Relaxed structures from a DFT study of Ge on Ru's site at the intrinsic stacking fault on (111) in Ru (Fm-3m)

They can include metastable forms, forms that only their symmetry keeps from distorting, and reference structures, such as a clean host or a free molecule. Many lattices were held, and may come from another functional. Learned potentials proposed many of the starting structures, and made any amorphous part.

A periodic cell with the fault and a point defect at one site (1 Ge and 131 Ru atoms), relaxed in r2SCAN:
132
Lattice="8.0307 -4.6366 0 0 9.2731 0 0 0 23.9451" pbc="T T T"
Ru 6.692 -2.318 0.047
Ru 0.001 0.001 0.047
Ru 2.676 0.001 0.047
Ru 5.355 0 0.044
Ru 8.03 0.001 0.044
Ru 1.338 2.317 0.047
Ru 4.016 2.319 0.047
Ru 6.692 2.317 0.044
Ru 2.678 4.638 0.044
Ru 5.353 4.637 0.044
Ru 1.338 6.954 0.047
Ru 4.016 6.954 0.044
Ru 5.358 -3.091 2.227
Ru 1.338 -0.773 2.223
Ru 4.014 -0.772 2.23
Ru 6.694 -0.776 2.227
Ru 0 1.546 2.223
Ru 2.677 1.546 2.223
Ru 5.35 1.546 2.227
Ru 1.338 3.862 2.23
Ru 4.014 3.86 2.227
Ru 6.694 3.865 2.23
Ru 0.002 6.185 2.227
Ru 2.675 6.185 2.227
Ru 5.347 -1.541 4.409
Ru 8.028 -1.542 4.412
Ru 1.338 0.773 4.417
Ru 4.019 0.773 4.412
Ru 6.692 0.773 4.426
Ru 2.679 3.094 4.412
Ru 5.361 3.095 4.409
Ru 8.029 3.087 4.412
Ru 1.338 5.401 4.409
Ru 4.015 5.409 4.426
Ru 6.688 5.41 4.412
Ru 2.679 7.724 4.412
Ru 6.699 -2.322 6.616
Ru 0.008 0.004 6.587
Ru 2.669 0.004 6.587
Ru 5.361 0 6.582
Ru 8.027 0.006 6.582
Ru 1.338 2.31 6.587
Ru 4.009 2.314 6.616
Ru 6.689 2.312 6.582
Ru 2.68 4.643 6.582
Ru 5.347 4.636 6.582
Ru 4.019 6.949 6.582
Ru 1.338 6.963 6.616
Ru 7.991 -3.068 8.743
Ru 2.716 1.568 8.743
Ru 1.338 8.455 8.743
Ru 5.362 -3.081 8.798
Ru 4.016 -0.773 8.802
Ru 6.688 -0.785 8.798
Ru 5.346 1.555 8.798
Ru 1.338 3.864 8.802
Ru 4.02 3.852 8.798
Ru 6.692 3.864 8.802
Ru 0.013 6.184 8.798
Ru 2.664 6.184 8.798
Ge 1.338 0.773 10.896
Ru 2.692 -1.548 10.961
Ru 5.356 -1.547 10.966
Ru 4.025 0.761 10.961
Ru 6.692 0.773 10.965
Ru 0.005 3.106 10.961
Ru 2.672 3.106 10.961
Ru 5.352 3.09 10.966
Ru 8.016 3.088 10.961
Ru 1.338 5.412 10.966
Ru 4.015 5.409 10.965
Ru 6.682 5.398 10.961
Ru 5.354 -3.091 13.074
Ru 1.338 -0.768 13.104
Ru 4.017 -0.774 13.078
Ru 6.692 -0.773 13.074
Ru 0.004 1.543 13.104
Ru 2.672 1.543 13.104
Ru 5.354 1.546 13.074
Ru 1.338 3.865 13.078
Ru 4.016 3.864 13.074
Ru 6.691 3.863 13.078
Ru 0 6.182 13.074
Ru 2.677 6.182 13.074
Ru 6.685 -3.845 15.246
Ru 5.36 -1.549 15.231
Ru 8.011 -1.549 15.246
Ru 1.338 0.773 15.208
Ru 4.022 0.792 15.246
Ru 6.692 0.773 15.24
Ru 2.697 3.087 15.246
Ru 5.348 3.088 15.231
Ru 1.338 5.416 15.231
Ru 4.015 5.409 15.24
Ru 0.013 7.712 15.246
Ru 2.664 7.712 15.246
Ru 4.014 -2.314 17.445
Ru 6.697 -2.321 17.441
Ru 5.35 -0.001 17.445
Ru 4.01 2.315 17.441
Ru 6.693 2.322 17.445
Ru 0.003 4.634 17.445
Ru 2.674 4.634 17.445
Ru 5.358 4.635 17.445
Ru 1.338 6.961 17.441
Ru 2.684 -0.004 17.453
Ru 1.338 2.327 17.453
Ru 8.023 4.632 17.453
Ru 1.338 -0.769 19.618
Ru 4.015 -0.773 19.616
Ru 6.692 -0.771 19.621
Ru 0.003 1.544 19.618
Ru 2.674 1.544 19.618
Ru 5.356 1.545 19.621
Ru 8.029 1.544 19.621
Ru 1.338 3.864 19.616
Ru 4.016 3.866 19.621
Ru 6.692 3.864 19.616
Ru 2.678 6.181 19.621
Ru 5.352 6.182 19.621
Ru 6.693 -3.863 21.806
Ru 2.676 -1.545 21.806
Ru 5.355 -1.546 21.809
Ru 1.338 0.773 21.804
Ru 4.015 0.774 21.806
Ru 6.692 0.773 21.805
Ru 0 3.09 21.806
Ru 2.677 3.09 21.806
Ru 5.353 3.09 21.809
Ru 1.338 5.41 21.809
Ru 4.015 5.409 21.805
Ru 0.001 7.728 21.806

A periodic cell with the fault and a point defect at one site (1 Ge and 131 Ru atoms), relaxed in r2SCAN:
132
Lattice="8.0307 -4.6366 0 0 9.2731 0 0 0 23.9451" pbc="T T T"
Ru 4.014 -2.317 0.042
Ru 6.694 -2.318 0.042
Ru 0.002 0.001 0.044
Ru 2.677 0 0.041
Ru 5.352 0.001 0.044
Ru 1.338 2.318 0.041
Ru 4.016 2.318 0.041
Ru 6.691 2.319 0.042
Ru 0 4.635 0.042
Ru 2.677 4.634 0.044
Ru 5.353 4.635 0.042
Ru 1.339 6.956 0.042
Ru 5.354 -3.091 2.239
Ru 8.029 -3.093 2.223
Ru 4.018 -0.774 2.223
Ru 6.687 -0.77 2.221
Ru 2.677 1.546 2.225
Ru 5.356 1.544 2.223
Ru 1.339 3.866 2.223
Ru 4.015 3.866 2.223
Ru 6.697 3.867 2.221
Ru 0 6.182 2.239
Ru 2.677 6.176 2.221
Ru 1.336 8.5 2.223
Ru 5.355 -1.553 4.409
Ru 2.677 -1.541 4.438
Ru 1.343 0.776 4.413
Ru 4.01 0.776 4.413
Ru 6.7 0.776 4.409
Ru 0.004 3.089 4.438
Ru 2.677 3.085 4.413
Ru 5.35 3.089 4.438
Ru 8.029 3.083 4.409
Ru 1.332 5.414 4.409
Ru 4.022 5.414 4.409
Ru 6.685 5.412 4.409
Ru 6.702 -2.311 6.59
Ru 0.008 0.005 6.606
Ru 2.677 -0.029 6.555
Ru 5.346 0.005 6.606
Ru 8.029 -0.012 6.59
Ru 1.313 2.333 6.555
Ru 4.041 2.333 6.555
Ru 6.683 2.326 6.59
Ru 2.677 4.627 6.606
Ru 5.356 4.624 6.59
Ru 1.35 6.959 6.59
Ru 4.004 6.959 6.59
Ge 2.677 1.546 8.732
Ru 5.354 -3.091 8.807
Ru 7.985 -3.1 8.796
Ru 4.046 -0.808 8.796
Ru 6.689 -0.771 8.802
Ru 5.4 1.536 8.796
Ru 1.323 3.908 8.796
Ru 4.03 3.908 8.796
Ru 6.696 3.866 8.802
Ru 0 6.182 8.807
Ru 2.677 6.178 8.802
Ru 1.307 8.465 8.796
Ru 2.677 -1.541 10.964
Ru 5.355 -1.547 10.97
Ru 1.344 0.776 10.983
Ru 4.009 0.776 10.983
Ru 6.694 0.772 10.97
Ru 0.004 3.089 10.964
Ru 2.677 3.084 10.983
Ru 5.35 3.089 10.964
Ru 8.03 3.09 10.97
Ru 1.338 5.411 10.97
Ru 4.016 5.411 10.97
Ru 6.691 5.409 10.97
Ru 5.354 -3.091 13.081
Ru 8.029 -3.093 13.078
Ru 4.018 -0.773 13.078
Ru 6.695 -0.774 13.068
Ru 2.677 1.546 13.082
Ru 5.356 1.543 13.078
Ru 1.339 3.867 13.078
Ru 4.015 3.867 13.078
Ru 6.69 3.862 13.068
Ru 0 6.182 13.081
Ru 2.677 6.185 13.068
Ru 1.336 8.5 13.078
Ru 2.677 -1.539 15.222
Ru 5.355 -1.544 15.241
Ru 1.334 0.77 15.239
Ru 4.02 0.77 15.239
Ru 6.692 0.771 15.241
Ru 0.006 3.088 15.222
Ru 2.677 3.096 15.239
Ru 5.348 3.088 15.222
Ru 8.03 3.093 15.241
Ru 1.34 5.41 15.241
Ru 4.013 5.41 15.241
Ru 6.693 5.408 15.241
Ru 4.017 -2.319 17.445
Ru 6.691 -2.319 17.445
Ru 2.677 0.003 17.445
Ru 5.356 -0.001 17.445
Ru 1.341 2.317 17.445
Ru 4.013 2.317 17.445
Ru 6.694 2.317 17.445
Ru 0 4.638 17.445
Ru 2.677 4.639 17.445
Ru 5.354 4.638 17.445
Ru 8.028 4.635 17.445
Ru 1.337 6.954 17.445
Ru 5.354 -3.091 19.61
Ru 1.341 -0.773 19.616
Ru 4.013 -0.773 19.616
Ru 6.694 -0.774 19.618
Ru 0.001 1.548 19.616
Ru 2.677 1.546 19.612
Ru 5.353 1.548 19.616
Ru 1.337 3.862 19.616
Ru 4.017 3.862 19.616
Ru 6.691 3.863 19.618
Ru 0 6.182 19.61
Ru 2.677 6.184 19.618
Ru 6.692 -3.864 21.804
Ru 2.677 -1.546 21.806
Ru 5.354 -1.546 21.804
Ru 1.337 0.772 21.806
Ru 4.017 0.772 21.806
Ru 6.693 0.773 21.804
Ru -0.001 3.091 21.806
Ru 2.677 3.092 21.806
Ru 5.354 3.091 21.806
Ru 1.338 5.41 21.804
Ru 4.015 5.41 21.804
Ru 0 7.727 21.804

A periodic cell with the fault and a point defect at one site (1 Ge and 131 Ru atoms), relaxed in r2SCAN:
132
Lattice="8.0307 -4.6366 0 0 9.2731 0 0 0 23.9451" pbc="T T T"
Ru 4.009 -2.315 0.037
Ru 6.693 -2.316 0.04
Ru 0 0 0.039
Ru 2.679 -0.002 0.04
Ru 1.338 2.321 0.04
Ru 4.021 2.322 0.037
Ru 6.69 2.317 0.04
Ru 0 4.63 0.037
Ru 5.352 4.635 0.04
Ru 1.341 6.954 0.04
Ru 5.354 0 0.052
Ru 2.677 4.637 0.052
Ru 1.334 -0.77 2.226
Ru 4.023 -0.771 2.219
Ru 6.687 -0.767 2.219
Ru 0 1.54 2.226
Ru 5.351 1.538 2.219
Ru 1.344 3.87 2.219
Ru 4.007 3.865 2.219
Ru 6.697 3.867 2.226
Ru 2.68 6.174 2.219
Ru 5.361 -3.095 2.252
Ru 2.67 1.541 2.252
Ru 0 6.19 2.252
Ru 6.669 -3.85 4.378
Ru 5.352 -1.554 4.417
Ru 2.668 -1.54 4.431
Ru 1.362 0.786 4.378
Ru 4.009 0.779 4.417
Ru 6.701 0.775 4.417
Ru 0 3.081 4.431
Ru 2.679 3.082 4.417
Ru 5.363 3.096 4.431
Ru 1.33 5.412 4.417
Ru 4.022 5.416 4.417
Ru 0 7.7 4.378
Ru 4.015 -2.318 6.593
Ru 6.67 -2.281 6.595
Ge 0 0 6.597
Ru 2.721 0.001 6.595
Ru 5.354 0 6.589
Ru 4.016 2.318 6.593
Ru 6.671 2.28 6.595
Ru 1.361 2.356 6.595
Ru 0 4.636 6.593
Ru 2.677 4.637 6.589
Ru 5.31 4.637 6.595
Ru 1.36 6.917 6.595
Ru 5.361 -3.095 8.795
Ru 1.366 -0.788 8.835
Ru 4.002 -0.778 8.804
Ru 6.704 -0.781 8.804
Ru 2.67 1.541 8.795
Ru 0 1.577 8.835
Ru 5.356 1.56 8.804
Ru 6.665 3.848 8.835
Ru 1.327 3.855 8.804
Ru 4.029 3.858 8.804
Ru 0 6.19 8.795
Ru 2.675 6.196 8.804
Ru 6.69 -3.863 10.967
Ru 2.675 -1.544 10.951
Ru 5.352 -1.546 10.968
Ru 1.341 0.774 10.967
Ru 4.016 0.775 10.968
Ru 6.694 0.771 10.968
Ru 0 3.088 10.951
Ru 2.679 3.091 10.968
Ru 5.356 3.092 10.951
Ru 1.337 5.408 10.968
Ru 4.015 5.411 10.968
Ru 0 7.725 10.967
Ru 5.355 -3.092 13.07
Ru 1.338 -0.772 13.076
Ru 4.015 -0.773 13.071
Ru 6.693 -0.773 13.071
Ru 0 1.545 13.076
Ru 2.676 1.545 13.07
Ru 5.354 1.546 13.071
Ru 1.338 3.863 13.071
Ru 4.016 3.864 13.071
Ru 6.693 3.864 13.076
Ru 0 6.184 13.07
Ru 2.676 6.183 13.071
Ru 6.696 -3.866 15.239
Ru 2.677 -1.546 15.23
Ru 5.35 -1.541 15.236
Ru 1.334 0.77 15.239
Ru 4.021 0.774 15.236
Ru 6.691 0.768 15.236
Ru 0 3.092 15.23
Ru 2.681 3.095 15.236
Ru 5.353 3.091 15.23
Ru 1.34 5.404 15.236
Ru 4.01 5.41 15.236
Ru 0 7.732 15.239
Ru 4.017 -2.319 17.441
Ru 6.691 -2.32 17.442
Ru 0 0 17.438
Ru 2.676 0.002 17.442
Ru 5.354 0 17.438
Ru 1.34 2.317 17.442
Ru 4.014 2.317 17.441
Ru 6.694 2.318 17.442
Ru 0 4.638 17.441
Ru 2.677 4.637 17.438
Ru 5.354 4.638 17.442
Ru 1.337 6.954 17.442
Ru 5.353 -3.09 19.613
Ru 1.339 -0.773 19.616
Ru 4.016 -0.773 19.614
Ru 6.692 -0.772 19.614
Ru 0 1.546 19.616
Ru 2.678 1.546 19.613
Ru 5.354 1.545 19.614
Ru 1.339 3.864 19.614
Ru 4.015 3.864 19.614
Ru 6.692 3.863 19.616
Ru 0 6.181 19.613
Ru 2.677 6.182 19.614
Ru 6.693 -3.864 21.801
Ru 2.677 -1.545 21.806
Ru 5.355 -1.547 21.803
Ru 1.338 0.772 21.801
Ru 4.013 0.773 21.803
Ru 6.693 0.774 21.803
Ru 0 3.091 21.806
Ru 2.676 3.089 21.803
Ru 5.354 3.091 21.806
Ru 1.337 5.411 21.803
Ru 4.017 5.41 21.803
Ru 0 7.728 21.801

A periodic cell with the fault and a point defect at one site (1 Ge and 131 Ru atoms), relaxed in r2SCAN:
132
Lattice="8.0307 -4.6366 0 0 9.2731 0 0 0 23.9451" pbc="T T T"
Ru 4.008 -2.315 0.04
Ru 6.699 -2.314 0.04
Ru 2.677 -0.029 0.006
Ru 1.313 2.333 0.006
Ru 4.04 2.333 0.006
Ru 6.686 2.323 0.04
Ru -0.001 4.628 0.04
Ru 5.354 4.628 0.04
Ru 1.346 6.958 0.04
Ru 0.008 0.005 0.053
Ru 5.345 0.005 0.053
Ru 2.677 4.627 0.053
Ru 5.354 -3.091 2.229
Ru 7.986 -3.091 2.228
Ru 4.038 -0.811 2.228
Ru 6.693 -0.773 2.229
Ge 2.677 1.546 2.228
Ru 5.399 1.545 2.228
Ru 1.316 3.903 2.228
Ru 4.037 3.903 2.228
Ru 6.692 3.864 2.229
Ru 0 6.182 2.229
Ru 2.677 6.183 2.229
Ru 1.316 8.462 2.228
Ru 6.7 -3.868 4.425
Ru 2.677 -1.537 4.412
Ru 5.354 -1.537 4.425
Ru 6.685 0.768 4.425
Ru 0.008 3.087 4.412
Ru 5.346 3.087 4.412
Ru 1.346 5.405 4.425
Ru 4.008 5.405 4.425
Ru 0 7.736 4.425
Ru 1.315 0.759 4.456
Ru 4.039 0.759 4.456
Ru 2.677 3.119 4.456
Ru 6.686 -2.317 6.601
Ru 0.007 0.004 6.571
Ru 2.677 0.005 6.597
Ru 5.347 0.004 6.571
Ru 8.026 0.005 6.601
Ru 1.343 2.316 6.597
Ru 4.011 2.316 6.597
Ru 6.699 2.32 6.601
Ru 2.677 4.629 6.571
Ru 5.359 4.641 6.601
Ru 1.337 6.948 6.601
Ru 4.017 6.948 6.601
Ru 5.354 -3.091 8.792
Ru 8.029 -3.089 8.806
Ru 4.015 -0.775 8.806
Ru 6.698 -0.776 8.808
Ru 2.677 1.546 8.805
Ru 5.356 1.547 8.806
Ru 1.336 3.864 8.806
Ru 4.018 3.864 8.806
Ru 6.687 3.861 8.808
Ru 0 6.182 8.792
Ru 2.677 6.188 8.808
Ru 1.339 8.498 8.806
Ru 6.691 -3.864 10.965
Ru 2.677 -1.546 10.963
Ru 5.355 -1.546 10.965
Ru 1.339 0.773 10.965
Ru 4.015 0.773 10.965
Ru 6.693 0.772 10.965
Ru -0.001 3.091 10.963
Ru 2.677 3.091 10.965
Ru 5.354 3.091 10.963
Ru 1.338 5.41 10.965
Ru 4.015 5.41 10.965
Ru -0.001 7.727 10.965
Ru 5.354 -3.091 13.069
Ru 1.339 -0.772 13.07
Ru 4.015 -0.772 13.07
Ru 6.692 -0.772 13.072
Ru 0 1.545 13.07
Ru 2.677 1.546 13.071
Ru 5.353 1.545 13.07
Ru 1.339 3.863 13.07
Ru 4.015 3.863 13.07
Ru 6.693 3.864 13.072
Ru 0 6.182 13.069
Ru 2.677 6.182 13.072
Ru 6.692 -3.863 15.233
Ru 5.353 -1.546 15.233
Ru 8.029 -1.544 15.234
Ru 1.338 0.772 15.236
Ru 4.016 0.772 15.236
Ru 6.692 0.773 15.233
Ru 2.677 3.092 15.236
Ru 5.356 3.092 15.234
Ru 1.338 5.409 15.233
Ru 4.016 5.409 15.233
Ru 0 7.728 15.233
Ru 2.677 7.725 15.234
Ru 4.014 -2.318 17.438
Ru 6.693 -2.317 17.438
Ru 0 0 17.442
Ru 2.677 0.001 17.438
Ru 5.354 0 17.442
Ru 1.339 2.318 17.438
Ru 4.015 2.318 17.438
Ru 6.691 2.319 17.438
Ru 0 4.635 17.438
Ru 2.677 4.637 17.442
Ru 5.354 4.635 17.438
Ru 1.34 6.955 17.438
Ru 5.354 -3.091 19.623
Ru 8.029 -3.092 19.609
Ru 4.017 -0.774 19.609
Ru 6.687 -0.77 19.606
Ru 2.677 1.546 19.61
Ru 5.356 1.545 19.609
Ru 1.338 3.866 19.609
Ru 4.016 3.866 19.609
Ru 6.698 3.867 19.606
Ru 0 6.182 19.623
Ru 2.677 6.176 19.606
Ru 1.337 8.499 19.609
Ru 5.358 -1.553 21.795
Ru 2.677 -1.536 21.828
Ru 1.344 0.776 21.802
Ru 4.01 0.776 21.802
Ru 6.701 0.773 21.795
Ru 0.008 3.086 21.828
Ru 2.677 3.085 21.802
Ru 5.346 3.086 21.828
Ru 8.027 3.083 21.795
Ru 1.334 5.417 21.795
Ru 4.02 5.417 21.795
Ru 6.684 5.41 21.795

A periodic cell with the fault and a point defect at one site (1 Ge and 131 Ru atoms), relaxed in r2SCAN:
132
Lattice="8.0307 -4.6366 0 0 9.2731 0 0 0 23.9451" pbc="T T T"
Ru 4.015 -2.318 0.044
Ru 6.672 -2.283 0.044
Ge 0 0 0.044
Ru 2.718 0 0.044
Ru 5.354 0 0.044
Ru 4.015 2.318 0.044
Ru 6.672 2.283 0.044
Ru 1.359 2.354 0.044
Ru 0 4.637 0.044
Ru 2.677 4.637 0.044
Ru 5.313 4.637 0.044
Ru 1.359 6.919 0.044
Ru 5.362 -3.096 2.222
Ru 4.006 -0.779 2.234
Ru 6.702 -0.778 2.234
Ru 2.669 1.541 2.222
Ru 5.353 1.557 2.234
Ru 1.329 3.859 2.234
Ru 4.025 3.858 2.234
Ru 0 6.191 2.222
Ru 2.677 6.193 2.234
Ru 1.366 -0.789 2.268
Ru 0 1.578 2.268
Ru 6.664 3.848 2.268
Ru 6.699 -3.868 4.425
Ru 2.668 -1.54 4.402
Ru 5.351 -1.537 4.43
Ru 1.331 0.769 4.425
Ru 4.024 0.771 4.43
Ru 6.686 0.766 4.43
Ru 0 3.08 4.402
Ru 2.68 3.1 4.43
Ru 5.363 3.096 4.402
Ru 1.344 5.402 4.43
Ru 4.006 5.408 4.43
Ru 0 7.736 4.425
Ru 4.021 -2.321 6.602
Ru 6.69 -2.316 6.6
Ru 0 0 6.597
Ru 2.68 0.001 6.6
Ru 5.354 0 6.586
Ru 1.341 2.32 6.6
Ru 4.01 2.315 6.602
Ru 6.692 2.315 6.6
Ru 0 4.643 6.602
Ru 2.677 4.637 6.586
Ru 5.351 4.638 6.6
Ru 1.339 6.951 6.6
Ru 5.356 -3.092 8.801
Ru 1.339 -0.773 8.804
Ru 4.013 -0.774 8.804
Ru 6.694 -0.775 8.804
Ru 0 1.546 8.804
Ru 2.675 1.544 8.801
Ru 5.354 1.548 8.804
Ru 1.336 3.862 8.804
Ru 4.018 3.863 8.804
Ru 6.692 3.863 8.804
Ru 0 6.185 8.801
Ru 2.676 6.185 8.804
Ru 6.692 -3.863 10.964
Ru 2.677 -1.546 10.962
Ru 5.354 -1.545 10.965
Ru 1.339 0.773 10.964
Ru 4.015 0.772 10.965
Ru 6.692 0.773 10.965
Ru 0 3.091 10.962
Ru 2.676 3.091 10.965
Ru 5.354 3.091 10.962
Ru 1.339 5.41 10.965
Ru 4.016 5.409 10.965
Ru 0 7.727 10.964
Ru 5.354 -3.091 13.072
Ru 1.339 -0.773 13.07
Ru 4.015 -0.772 13.069
Ru 6.692 -0.773 13.069
Ru 0 1.546 13.07
Ru 2.677 1.546 13.072
Ru 5.354 1.545 13.069
Ru 1.339 3.863 13.069
Ru 4.016 3.864 13.069
Ru 6.692 3.863 13.07
Ru 0 6.182 13.072
Ru 2.676 6.182 13.069
Ru 6.692 -3.863 15.23
Ru 2.675 -1.544 15.233
Ru 5.354 -1.548 15.23
Ru 1.339 0.773 15.23
Ru 4.013 0.774 15.23
Ru 6.694 0.775 15.23
Ru 0 3.088 15.233
Ru 2.676 3.088 15.23
Ru 5.356 3.092 15.233
Ru 1.336 5.411 15.23
Ru 4.018 5.41 15.23
Ru 0 7.727 15.23
Ru 4.01 -2.315 17.432
Ru 6.692 -2.315 17.434
Ru 0 0 17.437
Ru 2.68 -0.001 17.434
Ru 5.354 0 17.448
Ru 1.339 2.322 17.434
Ru 4.021 2.321 17.432
Ru 6.69 2.316 17.434
Ru 0 4.63 17.432
Ru 2.677 4.637 17.448
Ru 5.351 4.635 17.434
Ru 1.341 6.953 17.434
Ru 5.363 -3.096 19.632
Ru 1.331 -0.769 19.609
Ru 4.024 -0.771 19.604
Ru 6.686 -0.766 19.604
Ru 0 1.537 19.609
Ru 2.668 1.54 19.632
Ru 5.351 1.537 19.604
Ru 1.344 3.871 19.604
Ru 4.006 3.865 19.604
Ru 6.699 3.868 19.609
Ru 0 6.193 19.632
Ru 2.68 6.173 19.604
Ru 6.664 -3.848 21.766
Ru 5.353 -1.557 21.799
Ru 2.669 -1.541 21.812
Ru 1.366 0.789 21.766
Ru 4.006 0.779 21.799
Ru 6.702 0.778 21.799
Ru 0 3.082 21.812
Ru 2.677 3.08 21.799
Ru 5.362 3.096 21.812
Ru 1.329 5.414 21.799
Ru 4.025 5.415 21.799
Ru 0 7.695 21.766
